Relaxed structures from a DFT study of a Si dangling bond (backed by three N) near the interface of Si3N4 on the polar faces of GaN

They can include metastable forms and reference structures, such as a clean host or a free molecule. Learned potentials proposed many of the starting structures, and made any amorphous part.

A reaction's end (Ga75H22N146Si50, charge +1), relaxed in HSE06:
293
Lattice="11.4786 0 0 -0.4415 11.4701 0 -0.2932 -0.2245 23.9293" pbc="T T T"
N 10.122 1.255 0.441
N 0.031 6.65 0.532
N 6.894 2.309 0.577
N 9.216 4.443 0.686
N 1.651 0.437 0.848
N 0.76 3.574 0.84
N 6.168 4.906 0.777
N 2.163 8.877 0.829
N 10.513 9.655 0.78
N 4.291 11.1 0.763
N 3.8 2.694 0.874
N 3.051 5.773 0.87
N 8.285 7.392 0.921
N 5.258 8.095 0.875
N 7.388 10.5 0.973
Ga 8.763 2.575 1.234
Ga 6.481 0.371 1.321
Ga 4.773 6.248 1.323
Ga 10.124 7.857 1.343
Ga 9.222 10.998 1.322
Ga 0.384 1.695 1.367
Ga 10.975 4.908 1.42
Ga 1.788 7.045 1.36
Ga 0.818 10.185 1.389
Ga 3.331 0.883 1.473
Ga 2.554 4.094 1.475
Ga 7.848 5.593 1.461
Ga 6.982 8.671 1.534
Ga 3.914 9.342 1.499
Ga 5.519 3.245 1.645
N 8.755 2.524 3.223
N 6.52 0.283 3.29
N 0.336 1.763 3.337
N 10.96 4.851 3.336
N 4.82 6.328 3.335
N 1.689 7.106 3.343
N 10.099 7.864 3.303
N 9.206 10.962 3.288
N 3.45 0.961 3.413
N 2.559 4.016 3.415
N 7.869 5.578 3.38
N 6.991 8.654 3.436
N 3.905 9.388 3.408
N 0.799 10.136 3.359
N 5.623 3.273 3.496
Ga 1.655 0.458 3.998
Ga 10.073 1.258 3.984
Ga 7.01 2.014 4.009
Ga 0.788 3.53 4.009
Ga 9.201 4.296 3.976
Ga 6.1 5.085 4.049
Ga 3.029 5.827 3.97
Ga -0.057 6.623 4.018
Ga 8.342 7.371 4.01
Ga 5.223 8.095 4.037
Ga 2.113 8.879 4.022
Ga 10.516 9.662 3.977
Ga 7.432 10.472 3.97
Ga 4.342 11.186 4.033
Ga 3.84 2.735 4.092
N 10.076 1.244 5.941
N 7.001 2 5.947
N 9.203 4.287 5.921
N 3.017 5.82 5.937
N 8.331 7.365 5.947
N 10.513 9.664 5.93
N 7.432 10.441 5.924
N 1.673 0.469 5.962
N 3.881 2.753 6.013
N 0.797 3.526 5.956
N 6.106 5.054 5.974
N -0.076 6.599 5.959
N 5.218 8.108 5.971
N 2.12 8.891 5.964
N 4.343 11.179 5.975
Ga 6.548 0.22 6.614
Ga 3.433 0.967 6.634
Ga 0.367 1.746 6.627
Ga 8.759 2.511 6.6
Ga 5.66 3.263 6.605
Ga 2.56 4.047 6.616
Ga 10.968 4.805 6.593
Ga 7.879 5.574 6.569
Ga 4.771 6.321 6.609
Ga 1.706 7.099 6.593
Ga 10.092 7.894 6.602
Ga 6.991 8.646 6.566
Ga 3.889 9.386 6.601
Ga 0.795 10.161 6.624
Ga 9.197 10.928 6.6
N 8.751 2.508 8.541
N 5.659 3.247 8.547
N 10.982 4.801 8.54
N 7.874 5.576 8.5
N 4.779 6.3 8.549
N 1.709 7.097 8.532
N 10.1 7.914 8.547
N 6.988 8.641 8.509
N 3.886 9.367 8.54
N 6.539 0.203 8.563
N 3.438 0.97 8.581
N 0.379 1.737 8.594
N 2.567 4.031 8.565
N 0.806 10.156 8.589
N 9.202 10.919 8.559
Ga 9.198 4.312 9.135
Ga -0.062 6.611 9.14
Ga 8.325 7.367 9.122
Ga 5.227 8.094 9.142
Ga 10.078 1.235 9.197
Ga 6.984 1.989 9.195
Ga 3.887 2.758 9.221
Ga 0.823 3.524 9.245
Ga 6.121 5.029 9.162
Ga 3.004 5.812 9.209
Ga 2.127 8.868 9.22
Ga 7.436 10.405 9.193
Ga 4.31 11.146 9.185
Ga 1.696 0.449 9.285
Ga 10.535 9.688 9.284
N 8.337 7.38 11.036
N 10.057 1.245 11.134
N 9.193 4.342 11.056
N 6.136 4.986 11.109
N -0.067 6.637 11.059
N 5.24 8.049 11.078
N 4.274 11.092 11.117
N 6.986 1.964 11.158
N 3.889 2.76 11.173
N 0.822 3.532 11.238
N 2.998 5.807 11.151
N 2.14 8.836 11.176
N 7.423 10.396 11.159
N 1.711 0.43 11.261
N 10.546 9.745 11.315
Ga 6.47 0.159 11.72
Ga 8.768 2.565 11.701
Ga 10.955 4.87 11.656
Ga 7.866 5.624 11.718
Ga 4.792 6.251 11.71
Ga 10.084 7.899 11.735
Ga 6.992 8.587 11.71
Ga 0.347 1.715 11.848
Ga 5.66 3.219 11.778
Ga 1.666 7.056 11.819
Ga 3.925 9.28 11.753
Ga 3.483 0.964 11.863
Ga 2.598 4.055 11.928
Ga 9.122 11.003 11.867
Ga 0.923 10.107 12.006
H 3.74 1.112 13.447
H 0.21 1.517 13.392
N 6.105 0.005 13.554
N 8.945 2.942 13.553
N 10.794 5.19 13.59
N 8.082 5.763 13.632
N 5.011 6.083 13.605
N 9.99 7.806 13.631
N 6.978 8.265 13.597
N 1.392 7.126 13.743
N 4.054 8.666 13.744
N 2.946 4.265 13.807
N 9.024 -0.007 13.94
N 5.573 3.12 13.875
H -0.017 4.527 14.01
N 1.567 9.811 13.96
H 6.543 3.374 14.094
Si 9.153 4.563 14.081
Si 8.396 7.402 14.149
H 4.262 9.598 14.128
Si 5.49 7.592 14.195
Si -0.226 6.826 14.267
Si 4.549 4.633 14.364
H 0.449 2.65 14.469
Si 2.379 8.33 14.482
H 9.321 10.968 14.487
Si 5.606 1.329 14.587
Si 6.959 11.173 14.623
Si 8.838 1.709 14.717
N 0.553 3.39 15.166
N 7.259 1.365 15.293
Si 2.176 3.897 15.279
Si 0.901 10.594 15.256
N 1.528 0.799 15.528
N 9.203 4.314 15.747
N 10.677 10.642 15.677
N 4.66 0.456 15.909
N 10.101 1.827 15.916
N 3.369 2.732 15.86
N 5.691 7.631 15.907
N 8.465 7.837 15.858
N 6.587 10.159 15.923
N -0.397 6.765 16.018
N 4.702 4.819 16.096
Si 10.611 3.451 16.176
N 2.805 8.026 16.173
Si -0.096 0.796 16.286
Si 3.028 1.171 16.296
H 9.039 5.1 16.36
N 1.947 5.237 16.416
Si 7.035 8.571 16.43
Si 9.799 7.56 16.899
Si 4.378 7.911 16.904
N 1.29 10.016 16.893
Si 5.269 10.847 16.908
Si 4.535 3.33 16.992
H 6.406 2.031 17.063
Si 3.444 5.38 17.21
Si 0.488 5.734 17.157
Si -0.362 10.183 17.293
N 4.247 9.562 17.527
N 11.06 4.199 17.623
Si 2.511 9.149 17.589
N 5.691 2.342 17.727
H 6.8 6.021 17.874
N 10.306 8.895 17.931
N -0.138 0.3 18.006
N 2.62 1.348 17.953
N 9.391 6.413 18.1
N 4.067 6.681 18.108
N 7.089 8.75 18.147
N 6.848 0.099 18.166
N 3.511 3.995 18.22
H 2.065 0.611 18.357
H 8.77 2.124 18.629
N 0.601 6.728 18.592
Si 7.927 5.972 18.821
Si 7.374 10.343 18.864
Si 2.679 2.73 18.959
Si 5.917 1.249 19.135
N 9.648 2.192 19.136
Si 10.07 3.874 19.065
N 2.11 8.829 19.322
Si 10.371 0.667 19.416
N 8.359 4.416 19.388
Si 10.566 6.501 19.378
N 8.98 10.656 19.484
Si 10.109 9.284 19.626
Si 6.504 8.114 19.704
Si 4.283 6.245 19.825
Si 1.609 7.25 19.929
N 4.972 -0.063 19.953
N 1.281 3.021 19.965
N 10.928 4.969 20.089
N 3.767 2.328 20.209
N 5.435 4.877 20.226
N 2.567 5.843 20.274
N 7.496 6.854 20.264
N 9.896 7.765 20.319
N 4.901 7.905 20.262
N 6.632 9.747 20.303
N 6.395 2.432 20.37
N 2.139 0.302 20.502
Si 7.113 3.998 20.463
Si 1.123 4.65 20.611
N -0.027 9.876 20.577
Si 1.715 10.043 20.559
Si 3.764 0.732 20.799
Si 4.912 3.347 20.812
Si 4.774 9.718 20.779
Si 1.138 1.592 21.048
N 10.999 0.925 21.141
H -0.383 10.685 21.098
N 0.697 7.354 21.542
Si 8.692 7.379 21.467
H 0.154 8.216 21.487
N 3.132 9.831 21.651
Si 7.256 10.087 21.898
H 7.57 0.912 21.964
N 8.369 0.288 22.098
N 7.455 4.042 22.235
H 5.776 6.802 22.247
N 0.784 4.829 22.326
N 8.21 8.756 22.321
N 9.538 6.014 22.356
N 5.52 10.12 22.387
N 4.025 0.857 22.489
Si 9.812 1.257 22.485
N 1.695 2.297 22.54
N 10.176 3.02 22.533
N 4.68 3.417 22.518
Si -0.161 6.235 22.635
Si 9.046 4.374 22.836
H 5.844 6.319 22.809
Si 4.021 10.762 22.932
Si 0.409 3.35 23.047
Si 3.417 2.323 23.072
Si 6.182 3.57 23.348
H 1.924 8.65 23.738
H 10.149 9.411 23.691
H 7.943 7.303 23.838
H 5.005 7.959 23.79
H 6.977 10.136 23.912
